Relaxed structures from a DFT study of these cases:
- RuO4 adsorbed on a full inhibitor layer of (dimethylamino)dimethyl(octyl)silane (bound by SiMe2(nOct)(NMe2) → SiC12H28N* + ½ H2; 1.3 per nm²) on bare Cu(111)
- the reaction RuO4 → RuO3* + O* at a full inhibitor layer of (dimethylamino)dimethyl(octyl)silane (bound by SiMe2(nOct)(NMe2) → SiC12H28N* + ½ H2; 1.3 per nm²) on bare Cu(111)
- RuO4 adsorbed on a full inhibitor layer of (dimethylamino)dimethyl(octyl)silane (bound by SiMe2(nOct)(NMe2) → SiC12H28N* + ½ H2; 1.3 per nm²), less one molecule per cell, on bare Cu(111)
- the reaction RuO4 → RuO3* + O* at a full inhibitor layer of (dimethylamino)dimethyl(octyl)silane (bound by SiMe2(nOct)(NMe2) → SiC12H28N* + ½ H2; 1.3 per nm²), less one molecule per cell, on bare Cu(111)

They can include metastable forms and reference structures, such as a clean host or a free molecule. Learned potentials proposed many of the starting structures, and made any amorphous part.

A slab (C24Cu108H56N2O4RuSi2), relaxed in r2SCAN+rVV10 with the first 54 atoms held:
197
Lattice="13.0813 0 0 -6.5407 11.3288 0 0 0 27.5" pbc="T T F"
Cu 2.907 0 6
Cu 7.267 0 6
Cu 11.628 0 6
Cu 0.727 1.259 6
Cu 5.087 1.259 6
Cu 9.448 1.259 6
Cu -1.454 2.518 6
Cu 2.907 2.518 6
Cu 7.267 2.518 6
Cu 0.727 3.776 6
Cu 5.087 3.776 6
Cu 9.448 3.776 6
Cu -1.454 5.035 6
Cu 2.907 5.035 6
Cu 7.267 5.035 6
Cu -3.634 6.294 6
Cu 0.727 6.294 6
Cu 5.087 6.294 6
Cu -1.454 7.553 6
Cu 2.907 7.553 6
Cu 7.267 7.553 6
Cu -3.634 8.811 6
Cu 0.727 8.811 6
Cu 5.087 8.811 6
Cu -5.814 10.07 6
Cu -1.453 10.07 6
Cu 2.907 10.07 6
Cu 1.454 0 8.055
Cu 5.814 0 8.055
Cu 10.174 0 8.055
Cu -0.727 1.259 8.055
Cu 3.634 1.259 8.055
Cu 7.994 1.259 8.055
Cu 1.454 2.518 8.055
Cu 5.814 2.518 8.055
Cu 10.174 2.518 8.055
Cu -0.727 3.776 8.055
Cu 3.634 3.776 8.055
Cu 7.994 3.776 8.055
Cu -2.907 5.035 8.055
Cu 1.454 5.035 8.055
Cu 5.814 5.035 8.055
Cu -0.727 6.294 8.055
Cu 3.634 6.294 8.055
Cu 7.994 6.294 8.055
Cu -2.907 7.553 8.055
Cu 1.454 7.553 8.055
Cu 5.814 7.553 8.055
Cu -5.087 8.811 8.055
Cu -0.727 8.811 8.055
Cu 3.634 8.811 8.055
Cu -2.907 10.07 8.055
Cu 1.454 10.07 8.055
Cu 5.814 10.07 8.055
Cu 6.554 1.211 10.11
Cu 2.171 1.254 10.071
Cu 10.902 1.255 10.107
Cu -0.008 2.513 10.09
Cu 4.372 2.528 10.082
Cu 8.721 2.504 10.075
Cu 2.175 3.791 10.137
Cu 6.533 3.767 10.075
Cu 10.901 3.764 10.108
Cu -0.021 5.037 10.127
Cu 4.331 5.029 10.135
Cu 8.706 5.035 10.132
Cu -2.185 6.277 10.12
Cu 6.531 6.273 10.088
Cu 4.375 7.505 10.108
Cu 8.725 7.541 10.108
Cu 0.018 7.551 10.08
Cu -2.2 8.83 10.125
Cu 2.179 8.793 10.067
Cu 6.535 8.806 10.072
Cu -4.367 10.038 10.118
Cu -0.043 10.057 10.13
Cu 4.328 10.051 10.09
Cu -2.189 11.314 10.109
Cu 2.162 11.301 10.086
Cu 6.53 11.32 10.079
Cu 2.155 6.252 10.165
Cu -1.414 7.657 12.028
Cu 2.862 0 12.106
Cu 0.728 1.221 12.101
Cu 9.442 1.247 12.092
Cu 5.09 1.288 12.073
Cu 2.921 2.485 12.067
Cu 7.272 2.469 12.085
Cu 9.376 3.735 12.121
Cu 0.78 3.751 12.138
Cu 5.091 3.759 12.132
Cu 2.945 7.533 12.07
Cu 7.225 7.572 12.066
Cu 0.773 8.847 12.103
Cu 5.087 8.8 12.086
Cu 7.24 10.07 12.128
Cu 5.076 11.286 12.101
Cu 11.581 2.405 12.21
Cu -1.54 4.984 12.224
Cu 7.234 5.017 12.162
Cu 0.696 6.341 12.21
Cu 5.103 6.254 12.224
Cu 9.393 6.251 12.183
Cu -3.673 8.83 12.241
Cu 2.925 10.062 12.152
Cu 0.751 11.299 12.228
Cu -1.503 10.177 12.316
Cu 2.865 5.046 12.354
O -0.659 3.655 13.311
O -0.515 7.256 13.712
O -3.51 7.465 13.749
C 1.363 9.975 13.842
C 5.722 5.17 13.923
H 5.704 4.078 14.126
H 1.093 8.916 14.061
H 2.403 10.066 14.21
H 6.699 5.488 14.328
Ru -2.1 6.38 14.27
H 3.62 8.019 14.393
H 9.378 1.221 14.535
H 4.893 1.465 14.459
H 3.64 3.038 14.516
H 6.108 8.169 14.456
H 3.387 0.549 14.616
H 7.074 1.93 14.582
H 1.871 3.135 14.586
N 2.858 5 14.565
H -5.861 10.324 14.56
N -1.398 10.719 14.742
H 0.77 5.145 14.842
H 4.764 10.277 14.772
H 1.621 6.7 14.871
C 4.416 0.636 14.988
H -0.462 1.202 14.999
C 2.801 3.579 14.954
H -3.117 9.537 15.036
Si 4.401 5.763 15.099
Si 0.343 10.83 15.146
C 1.679 5.656 15.172
C 4.178 7.617 15.252
H -1.591 8.701 15.339
C 7.408 1.278 15.403
H 8.927 3.546 15.435
C 5.517 8.348 15.37
C 8.93 1.401 15.527
O -1.982 5.306 15.546
C -2.113 9.649 15.452
C 6.754 10.542 15.537
H 1.193 1.113 15.567
C 5.396 9.854 15.57
C 0.184 0.721 15.749
H 10.47 2.861 15.878
C 9.393 2.758 16.041
H 2.828 3.46 16.045
H 4.368 0.882 16.062
H 3.561 7.814 16.139
H 9.334 0.617 16.182
H 6.111 7.925 16.189
H 6.918 1.648 16.312
H 1.718 5.597 16.269
H -5.671 10.087 16.288
H -4.507 8.046 16.546
H -2.207 9.877 16.523
H 4.879 10.057 16.517
H 8.686 5.511 16.562
H 0.423 8.853 16.671
H -0.526 3.239 16.781
H 5.132 4.086 16.815
C 4.807 5.129 16.818
C 0.641 9.92 16.76
H 1.691 10.018 17.047
C -0.249 1.132 17.153
H 5.628 5.721 17.23
H 11.762 0.933 17.293
H 1.09 2.8 17.289
C 0.029 2.596 17.473
C 9.088 2.96 17.525
H 3.96 5.222 17.505
C -4.447 8.025 17.638
H 0.037 10.32 17.579
H 8.009 2.879 17.707
C 8.784 5.5 17.654
H -2.641 6.854 17.705
H -2.45 4.429 17.798
H 0.275 0.502 17.885
H 7.612 8.006 18.028
H -3.989 8.961 17.966
H 9.55 2.132 18.078
C 9.588 4.284 18.094
H 7.766 5.428 18.059
C -3.662 6.809 18.103
C -0.305 2.949 18.916
H -1.347 2.719 19.146
H -0.15 4.01 19.12
H 9.577 4.237 19.189
H -3.57 6.814 19.195
H 0.319 2.378 19.609

A slab (C24Cu108H56N2O4RuSi2, net moment 1.2 μB), relaxed in r2SCAN+rVV10 with the first 54 atoms held:
197
Lattice="13.0813 0 0 -6.5407 11.3288 0 0 0 27.5" pbc="T T F"
Cu 2.907 0 6
Cu 7.267 0 6
Cu 11.628 0 6
Cu 0.727 1.259 6
Cu 5.087 1.259 6
Cu 9.448 1.259 6
Cu -1.454 2.518 6
Cu 2.907 2.518 6
Cu 7.267 2.518 6
Cu 0.727 3.776 6
Cu 5.087 3.776 6
Cu 9.448 3.776 6
Cu -1.454 5.035 6
Cu 2.907 5.035 6
Cu 7.267 5.035 6
Cu -3.634 6.294 6
Cu 0.727 6.294 6
Cu 5.087 6.294 6
Cu -1.454 7.553 6
Cu 2.907 7.553 6
Cu 7.267 7.553 6
Cu -3.634 8.811 6
Cu 0.727 8.811 6
Cu 5.087 8.811 6
Cu -5.814 10.07 6
Cu -1.453 10.07 6
Cu 2.907 10.07 6
Cu 1.454 0 8.055
Cu 5.814 0 8.055
Cu 10.174 0 8.055
Cu -0.727 1.259 8.055
Cu 3.634 1.259 8.055
Cu 7.994 1.259 8.055
Cu 1.454 2.518 8.055
Cu 5.814 2.518 8.055
Cu 10.174 2.518 8.055
Cu -0.727 3.776 8.055
Cu 3.634 3.776 8.055
Cu 7.994 3.776 8.055
Cu -2.907 5.035 8.055
Cu 1.454 5.035 8.055
Cu 5.814 5.035 8.055
Cu -0.727 6.294 8.055
Cu 3.634 6.294 8.055
Cu 7.994 6.294 8.055
Cu -2.907 7.553 8.055
Cu 1.454 7.553 8.055
Cu 5.814 7.553 8.055
Cu -5.087 8.811 8.055
Cu -0.727 8.811 8.055
Cu 3.634 8.811 8.055
Cu -2.907 10.07 8.055
Cu 1.454 10.07 8.055
Cu 5.814 10.07 8.055
Cu 6.553 1.211 10.11
Cu 2.17 1.254 10.071
Cu 10.902 1.257 10.109
Cu -0.008 2.514 10.09
Cu 4.371 2.527 10.082
Cu 8.72 2.503 10.075
Cu 2.173 3.791 10.139
Cu 6.532 3.766 10.074
Cu 10.9 3.765 10.108
Cu -0.024 5.038 10.128
Cu 4.331 5.028 10.134
Cu 8.704 5.033 10.131
Cu -2.189 6.278 10.115
Cu 6.531 6.274 10.089
Cu -4.355 7.541 10.111
Cu 4.374 7.505 10.106
Cu 0.02 7.551 10.078
Cu -2.201 8.831 10.123
Cu 2.18 8.794 10.068
Cu 6.536 8.805 10.074
Cu -4.367 10.037 10.12
Cu -0.042 10.056 10.13
Cu 4.328 10.053 10.09
Cu -2.19 11.313 10.108
Cu 2.161 11.301 10.087
Cu 6.53 11.32 10.079
Cu 2.156 6.251 10.165
Cu -1.413 7.652 12.018
Cu 2.862 -0.001 12.106
Cu 0.727 1.222 12.1
Cu 9.443 1.248 12.094
Cu 5.088 1.285 12.074
Cu 2.919 2.485 12.068
Cu 7.27 2.466 12.085
Cu 9.373 3.734 12.12
Cu 0.776 3.751 12.141
Cu 5.089 3.757 12.131
Cu 2.947 7.534 12.07
Cu 7.226 7.573 12.071
Cu 0.775 8.847 12.102
Cu 5.088 8.802 12.085
Cu 7.24 10.072 12.128
Cu 5.076 11.291 12.102
Cu 11.582 2.415 12.214
Cu -1.551 5 12.225
Cu 7.23 5.012 12.162
Cu 9.383 6.247 12.18
Cu 0.703 6.337 12.206
Cu 5.104 6.255 12.222
Cu -3.67 8.828 12.249
Cu 2.927 10.064 12.154
Cu 0.75 11.299 12.231
Cu -1.501 10.172 12.308
Cu 2.867 5.045 12.355
O -0.666 3.677 13.312
O -0.495 7.241 13.705
O -3.586 7.469 13.746
C 1.359 9.979 13.844
C 5.727 5.17 13.92
H 5.71 4.078 14.124
H 1.1 8.917 14.061
H 2.398 10.078 14.211
H 6.702 5.49 14.326
Ru -2.105 6.443 14.262
H 3.618 8.016 14.391
H 9.356 1.23 14.539
H 4.877 1.439 14.452
H 3.652 3.035 14.511
H 6.108 8.167 14.451
H 3.374 0.52 14.615
H 7.049 1.922 14.595
H 1.882 3.126 14.584
N 2.862 4.994 14.565
H -5.862 10.32 14.552
H 0.774 5.135 14.848
H 4.762 10.274 14.767
N -1.407 10.698 14.76
H 1.623 6.69 14.882
C 4.401 0.615 14.989
H -0.468 1.197 14.984
C 2.812 3.572 14.951
Si 4.404 5.761 15.097
H -3.119 9.506 15.062
C 1.683 5.645 15.177
C 4.178 7.614 15.249
Si 0.335 10.82 15.155
C 7.389 1.271 15.413
C 5.517 8.346 15.366
H -1.588 8.69 15.393
C 8.911 1.401 15.534
H 8.89 3.547 15.46
O -2.11 5.333 15.532
C -2.12 9.636 15.483
C 6.752 10.541 15.529
H 1.188 1.115 15.55
C 5.395 9.853 15.564
C 0.18 0.721 15.735
H 10.441 2.873 15.883
H 2.841 3.451 16.041
H 4.35 0.875 16.06
C 9.367 2.758 16.055
H 3.562 7.811 16.137
H 9.322 0.615 16.182
H 6.112 7.925 16.184
H 6.9 1.637 16.325
H 1.726 5.581 16.274
H -5.672 10.089 16.281
H -2.222 9.88 16.55
H 4.88 10.056 16.511
H 8.634 5.5 16.608
H -4.538 8.03 16.583
H 0.437 8.837 16.672
H -0.546 3.241 16.76
H 5.139 4.084 16.811
C 4.814 5.127 16.815
C 0.649 9.905 16.763
H 1.701 10.008 17.042
C -0.252 1.137 17.138
H 5.638 5.719 17.223
H 11.761 0.934 17.28
H 1.077 2.814 17.256
C 0.019 2.604 17.45
C 9.075 2.946 17.543
H 3.97 5.221 17.503
H 0.049 10.299 17.588
H 7.999 2.854 17.736
C 8.748 5.482 17.698
H -2.68 6.838 17.744
C -4.483 8.009 17.675
H -2.475 4.43 17.8
H 0.277 0.513 17.872
H -4.028 8.945 18.006
H 9.55 2.118 18.086
C 9.571 4.271 18.115
H 7.738 5.4 18.121
C -3.699 6.794 18.144
H 7.573 7.99 18.06
C -0.304 2.96 18.895
H -1.343 2.724 19.135
H -0.155 4.023 19.094
H 9.581 4.215 19.21
H -3.607 6.802 19.236
H 0.33 2.396 19.584

A slab (C12Cu108H28NO4RuSi), relaxed in r2SCAN+rVV10 with the first 54 atoms held:
155
Lattice="13.0813 0 0 -6.5407 11.3288 0 0 0 25" pbc="T T F"
Cu 2.907 0 6
Cu 7.267 0 6
Cu 11.628 0 6
Cu 0.727 1.259 6
Cu 5.087 1.259 6
Cu 9.448 1.259 6
Cu -1.454 2.518 6
Cu 2.907 2.518 6
Cu 7.267 2.518 6
Cu 0.727 3.776 6
Cu 5.087 3.776 6
Cu 9.448 3.776 6
Cu -1.454 5.035 6
Cu 2.907 5.035 6
Cu 7.267 5.035 6
Cu -3.634 6.294 6
Cu 0.727 6.294 6
Cu 5.087 6.294 6
Cu -1.454 7.553 6
Cu 2.907 7.553 6
Cu 7.267 7.553 6
Cu -3.634 8.811 6
Cu 0.727 8.811 6
Cu 5.087 8.811 6
Cu -5.814 10.07 6
Cu -1.453 10.07 6
Cu 2.907 10.07 6
Cu 1.454 0 8.056
Cu 5.814 0 8.056
Cu 10.174 0 8.056
Cu -0.727 1.259 8.056
Cu 3.634 1.259 8.056
Cu 7.994 1.259 8.056
Cu 1.454 2.518 8.056
Cu 5.814 2.518 8.056
Cu 10.174 2.518 8.056
Cu -0.727 3.776 8.056
Cu 3.634 3.776 8.056
Cu 7.994 3.776 8.056
Cu -2.907 5.035 8.056
Cu 1.454 5.035 8.056
Cu 5.814 5.035 8.056
Cu -0.727 6.294 8.056
Cu 3.634 6.294 8.056
Cu 7.994 6.294 8.056
Cu -2.907 7.553 8.056
Cu 1.454 7.553 8.056
Cu 5.814 7.553 8.056
Cu -5.087 8.811 8.056
Cu -0.727 8.811 8.056
Cu 3.634 8.811 8.056
Cu -2.907 10.07 8.056
Cu 1.454 10.07 8.056
Cu 5.814 10.07 8.056
Cu 2.176 1.248 10.078
Cu 10.886 1.249 10.119
Cu 6.522 1.265 10.088
Cu 0 2.496 10.077
Cu 4.366 2.515 10.141
Cu 8.711 2.502 10.11
Cu 2.183 3.792 10.124
Cu 6.536 3.769 10.117
Cu 10.893 3.762 10.087
Cu -0.018 5.019 10.076
Cu 4.33 5.027 10.141
Cu 8.693 5.028 10.109
Cu -2.19 6.284 10.083
Cu 2.178 6.26 10.125
Cu 6.518 6.285 10.093
Cu 4.369 7.516 10.116
Cu 8.714 7.535 10.084
Cu 0 7.551 10.108
Cu -2.187 8.811 10.119
Cu 2.168 8.803 10.107
Cu 6.543 8.801 10.078
Cu -0.019 10.043 10.092
Cu -4.363 10.055 10.087
Cu 4.341 10.051 10.103
Cu -2.179 11.319 10.118
Cu 2.19 11.316 10.088
Cu 6.533 11.311 10.086
Cu 0.717 11.31 11.98
Cu 0.706 1.244 12.123
Cu -1.451 2.518 12.122
Cu 2.865 2.487 12.096
Cu 0.676 3.747 12.089
Cu 9.465 3.818 12.11
Cu -1.467 5.031 12.126
Cu -3.636 6.3 12.134
Cu 0.682 6.265 12.097
Cu -1.482 7.523 12.13
Cu 2.927 7.496 12.083
Cu 7.279 7.569 12.109
Cu -3.662 8.794 12.132
Cu 5.114 8.785 12.09
Cu 7.257 10.054 12.133
Cu -3.705 11.31 12.109
Cu 5.108 11.308 12.122
Cu 5.021 1.289 12.21
Cu 9.519 1.268 12.201
Cu 7.268 2.556 12.169
Cu 5.079 3.779 12.164
Cu 7.28 5.062 12.157
Cu 5.105 6.259 12.23
Cu 0.705 8.721 12.204
Cu -1.521 10.011 12.217
Cu 2.973 10.032 12.183
Cu 2.826 5 12.357
O 8.051 1.34 13.517
O 1.525 9.944 13.527
O -0.839 11.322 13.535
C 5.586 5.166 13.936
H 5.554 4.068 14.121
H 6.57 5.456 14.337
H 3.423 7.959 14.272
H 4.529 10.234 14.438
H -0.571 1.079 14.496
H -1.757 3.253 14.534
H 1.863 2.999 14.557
N 2.746 4.923 14.56
Ru 0.742 11.305 14.633
H 3.625 2.986 14.71
H 0.642 5.013 14.702
H 1.438 6.594 14.698
H 5.921 8.278 14.793
H 8.869 3.245 15.015
C 2.717 3.514 15.011
C 1.514 5.568 15.061
Si 4.252 5.761 15.104
C 3.897 7.596 15.202
H 10.194 1.128 15.289
H 9.597 4.804 15.436
C 5.112 8.474 15.514
C 4.782 9.963 15.479
C 12.327 0.986 15.582
C 10.956 3.11 15.565
H 6.87 10.465 15.557
C 9.576 3.74 15.688
C 10.975 1.62 15.882
H 3.137 7.747 15.98
C 5.925 10.844 15.968
H 0.04 1.566 16.067
H 2.617 3.45 16.102
H 3.873 10.153 16.06
H -1.408 3.634 16.21
H 1.485 5.574 16.16
O 0.761 11.314 16.299
H 5.515 8.213 16.5
H 9.187 3.64 16.705
C 4.673 5.184 16.836
H 10.704 1.461 16.934
H 4.952 4.129 16.871
H 6.005 10.751 17.058
H 5.527 5.757 17.207
H 3.847 5.344 17.535

A slab (C12Cu108H28NO4RuSi), relaxed in r2SCAN+rVV10 with the first 54 atoms held:
155
Lattice="13.0813 0 0 -6.5407 11.3288 0 0 0 25" pbc="T T F"
Cu 2.907 0 6
Cu 7.267 0 6
Cu 11.628 0 6
Cu 0.727 1.259 6
Cu 5.087 1.259 6
Cu 9.448 1.259 6
Cu -1.454 2.518 6
Cu 2.907 2.518 6
Cu 7.267 2.518 6
Cu 0.727 3.776 6
Cu 5.087 3.776 6
Cu 9.448 3.776 6
Cu -1.454 5.035 6
Cu 2.907 5.035 6
Cu 7.267 5.035 6
Cu -3.634 6.294 6
Cu 0.727 6.294 6
Cu 5.087 6.294 6
Cu -1.454 7.553 6
Cu 2.907 7.553 6
Cu 7.267 7.553 6
Cu -3.634 8.811 6
Cu 0.727 8.811 6
Cu 5.087 8.811 6
Cu -5.814 10.07 6
Cu -1.453 10.07 6
Cu 2.907 10.07 6
Cu 1.454 0 8.056
Cu 5.814 0 8.056
Cu 10.174 0 8.056
Cu -0.727 1.259 8.056
Cu 3.634 1.259 8.056
Cu 7.994 1.259 8.056
Cu 1.454 2.518 8.056
Cu 5.814 2.518 8.056
Cu 10.174 2.518 8.056
Cu -0.727 3.776 8.056
Cu 3.634 3.776 8.056
Cu 7.994 3.776 8.056
Cu -2.907 5.035 8.056
Cu 1.454 5.035 8.056
Cu 5.814 5.035 8.056
Cu -0.727 6.294 8.056
Cu 3.634 6.294 8.056
Cu 7.994 6.294 8.056
Cu -2.907 7.553 8.056
Cu 1.454 7.553 8.056
Cu 5.814 7.553 8.056
Cu -5.087 8.811 8.056
Cu -0.727 8.811 8.056
Cu 3.634 8.811 8.056
Cu -2.907 10.07 8.056
Cu 1.454 10.07 8.056
Cu 5.814 10.07 8.056
Cu 2.176 1.248 10.078
Cu 10.887 1.249 10.119
Cu 6.522 1.265 10.088
Cu 0.001 2.496 10.077
Cu 4.366 2.514 10.14
Cu 8.712 2.501 10.11
Cu 2.184 3.792 10.124
Cu 6.537 3.768 10.117
Cu 10.893 3.762 10.087
Cu -0.018 5.019 10.076
Cu 4.33 5.026 10.14
Cu 8.692 5.027 10.11
Cu -2.19 6.284 10.082
Cu 2.178 6.259 10.124
Cu 6.519 6.285 10.093
Cu 4.369 7.516 10.115
Cu 8.714 7.535 10.084
Cu 0 7.551 10.108
Cu -2.186 8.811 10.12
Cu 2.169 8.803 10.107
Cu 6.544 8.8 10.078
Cu -0.018 10.043 10.092
Cu -4.362 10.055 10.087
Cu 4.342 10.05 10.103
Cu -2.179 11.319 10.118
Cu 2.191 11.317 10.088
Cu 6.533 11.311 10.085
Cu 0.719 11.311 11.98
Cu 0.706 1.244 12.123
Cu -1.45 2.519 12.121
Cu 2.866 2.487 12.096
Cu 0.678 3.748 12.088
Cu 9.465 3.818 12.111
Cu -1.467 5.032 12.125
Cu -3.636 6.3 12.134
Cu 0.682 6.265 12.097
Cu -1.482 7.523 12.131
Cu 2.928 7.497 12.081
Cu 7.279 7.569 12.109
Cu -3.661 8.794 12.132
Cu 5.114 8.784 12.089
Cu 7.258 10.053 12.131
Cu -3.704 11.31 12.109
Cu 5.108 11.308 12.121
Cu 5.022 1.288 12.21
Cu 9.521 1.268 12.203
Cu 7.27 2.554 12.169
Cu 5.079 3.776 12.162
Cu 7.279 5.061 12.159
Cu 5.106 6.257 12.231
Cu 0.706 8.722 12.205
Cu -1.52 10.01 12.217
Cu 2.974 10.032 12.183
Cu 2.827 5.002 12.357
O 8.056 1.343 13.522
O 1.53 9.944 13.529
O -0.834 11.321 13.534
C 5.595 5.152 13.932
H 5.558 4.054 14.118
H 6.58 5.438 14.333
H 3.469 7.965 14.283
H 4.62 10.213 14.439
H -0.428 1.036 14.494
H -1.574 3.228 14.522
H 1.833 3.029 14.559
N 2.749 4.937 14.558
Ru 0.745 11.306 14.633
H 3.595 2.986 14.707
H 0.646 5.064 14.697
H 1.472 6.63 14.699
H 5.976 8.234 14.796
H 9.042 3.251 14.955
C 2.697 3.529 15.011
C 1.528 5.602 15.059
Si 4.267 5.753 15.104
C 3.939 7.592 15.21
H 10.329 1.118 15.255
H 9.782 4.8 15.392
C 11.116 3.089 15.546
C 5.172 8.446 15.519
C 4.87 9.94 15.48
C 12.455 0.945 15.577
C 9.743 3.737 15.643
H 6.967 10.405 15.552
C 11.109 1.598 15.861
H 3.186 7.754 15.992
C 6.03 10.801 15.965
H 0.17 1.514 16.073
H 2.598 3.467 16.102
H 3.965 10.149 16.062
H -1.254 3.601 16.206
H 1.497 5.606 16.158
O 0.771 11.308 16.3
H 5.572 8.18 16.505
H 9.332 3.639 16.652
C 4.683 5.161 16.832
H 10.82 1.441 16.908
H 4.945 4.102 16.863
H 6.111 10.708 17.054
H 5.546 5.719 17.204
H 3.861 5.331 17.533

A slab (C12Cu108H28NO4RuSi), relaxed in r2SCAN+rVV10 with the first 54 atoms held:
155
Lattice="13.0813 0 0 -6.5407 11.3288 0 0 0 25" pbc="T T F"
Cu 2.907 0 6
Cu 7.267 0 6
Cu 11.628 0 6
Cu 0.727 1.259 6
Cu 5.087 1.259 6
Cu 9.448 1.259 6
Cu -1.454 2.518 6
Cu 2.907 2.518 6
Cu 7.267 2.518 6
Cu 0.727 3.776 6
Cu 5.087 3.776 6
Cu 9.448 3.776 6
Cu -1.454 5.035 6
Cu 2.907 5.035 6
Cu 7.267 5.035 6
Cu -3.634 6.294 6
Cu 0.727 6.294 6
Cu 5.087 6.294 6
Cu -1.454 7.553 6
Cu 2.907 7.553 6
Cu 7.267 7.553 6
Cu -3.634 8.811 6
Cu 0.727 8.811 6
Cu 5.087 8.811 6
Cu -5.814 10.07 6
Cu -1.453 10.07 6
Cu 2.907 10.07 6
Cu 1.454 0 8.056
Cu 5.814 0 8.056
Cu 10.174 0 8.056
Cu -0.727 1.259 8.056
Cu 3.634 1.259 8.056
Cu 7.994 1.259 8.056
Cu 1.454 2.518 8.056
Cu 5.814 2.518 8.056
Cu 10.174 2.518 8.056
Cu -0.727 3.776 8.056
Cu 3.634 3.776 8.056
Cu 7.994 3.776 8.056
Cu -2.907 5.035 8.056
Cu 1.454 5.035 8.056
Cu 5.814 5.035 8.056
Cu -0.727 6.294 8.056
Cu 3.634 6.294 8.056
Cu 7.994 6.294 8.056
Cu -2.907 7.553 8.056
Cu 1.454 7.553 8.056
Cu 5.814 7.553 8.056
Cu -5.087 8.811 8.056
Cu -0.727 8.811 8.056
Cu 3.634 8.811 8.056
Cu -2.907 10.07 8.056
Cu 1.454 10.07 8.056
Cu 5.814 10.07 8.056
Cu 6.54 1.237 10.114
Cu 10.9 1.243 10.085
Cu 2.173 1.251 10.077
Cu -0.006 2.504 10.085
Cu 4.35 2.516 10.085
Cu 8.697 2.504 10.112
Cu 2.183 3.8 10.124
Cu 6.521 3.768 10.112
Cu 10.89 3.756 10.08
Cu -0.014 5.025 10.078
Cu 8.689 5.016 10.111
Cu -2.179 6.295 10.111
Cu 2.189 6.269 10.123
Cu 6.531 6.276 10.088
Cu -0.009 7.55 10.097
Cu 4.382 7.519 10.102
Cu 8.719 7.534 10.092
Cu -2.172 8.809 10.13
Cu 2.16 8.796 10.104
Cu 6.544 8.794 10.081
Cu -4.36 10.055 10.087
Cu -0.008 10.07 10.144
Cu 4.362 10.057 10.068
Cu -2.186 11.302 10.11
Cu 2.162 11.312 10.106
Cu 6.542 11.315 10.086
Cu 4.34 5.027 10.173
Cu 0.696 1.24 12.124
Cu 4.984 1.226 12.074
Cu 9.492 1.254 12.106
Cu 2.822 2.5 12.084
Cu 11.62 2.5 12.134
Cu 0.677 3.751 12.106
Cu 9.452 3.768 12.129
Cu -1.475 4.994 12.112
Cu 0.711 6.243 12.08
Cu 9.436 6.267 12.112
Cu 2.938 7.54 12.08
Cu 7.277 7.564 12.115
Cu -3.68 8.802 12.122
Cu 5.114 8.812 12.087
Cu 2.961 10.04 12.091
Cu 7.256 10.064 12.135
Cu -3.702 11.316 12.122
Cu 5.094 11.314 12.11
Cu 7.327 2.533 12.163
Cu 5.04 3.744 12.152
Cu 7.261 5.067 12.185
Cu 5.123 6.286 12.217
Cu -1.512 7.461 12.216
Cu 0.809 8.76 12.2
Cu 0.812 11.291 12.206
Cu -1.51 10.125 12.293
Cu 2.876 5.031 12.358
O -0.704 8.739 13.299
O 5.884 2.468 13.53
C 5.841 5.804 14.048
O 7.499 0.088 14.146
H 6.222 4.798 14.284
H 3.196 8.129 14.27
Ru 5.862 0.712 14.367
H 11.848 1.541 14.414
H 6.585 6.512 14.439
H 4.035 10.55 14.415
H 2.357 2.993 14.514
N 2.94 5.034 14.522
H 10.465 3.612 14.578
H 1.421 6.523 14.648
H 4.098 3.261 14.743
H 0.844 4.848 14.697
H 5.642 8.749 14.659
C 3.105 3.637 14.993
C 1.639 5.524 15.03
H 8.036 3.333 15.1
Si 4.325 6.061 15.104
C 3.74 7.842 15.189
H 9.571 1.348 15.273
O 4.621 0.383 15.432
C 4.864 8.852 15.433
C 4.386 10.3 15.434
H 6.422 11 15.388
C 11.713 1.411 15.505
C 10.139 3.39 15.608
H 8.606 4.933 15.593
C 8.704 3.862 15.789
C 10.316 1.898 15.862
C 5.471 11.284 15.858
H -0.616 2.061 15.97
H 2.996 7.926 15.992
H 2.965 3.568 16.078
H 1.624 5.552 16.128
H 3.502 10.401 16.073
H -2.27 3.958 16.262
H 5.361 8.632 16.387
H 8.351 3.669 16.806
H 10.097 1.676 16.916
H 5.156 4.529 16.901
C 4.723 5.53 16.857
H 5.628 11.192 16.94
H 5.459 6.221 17.275
H 3.846 5.553 17.51
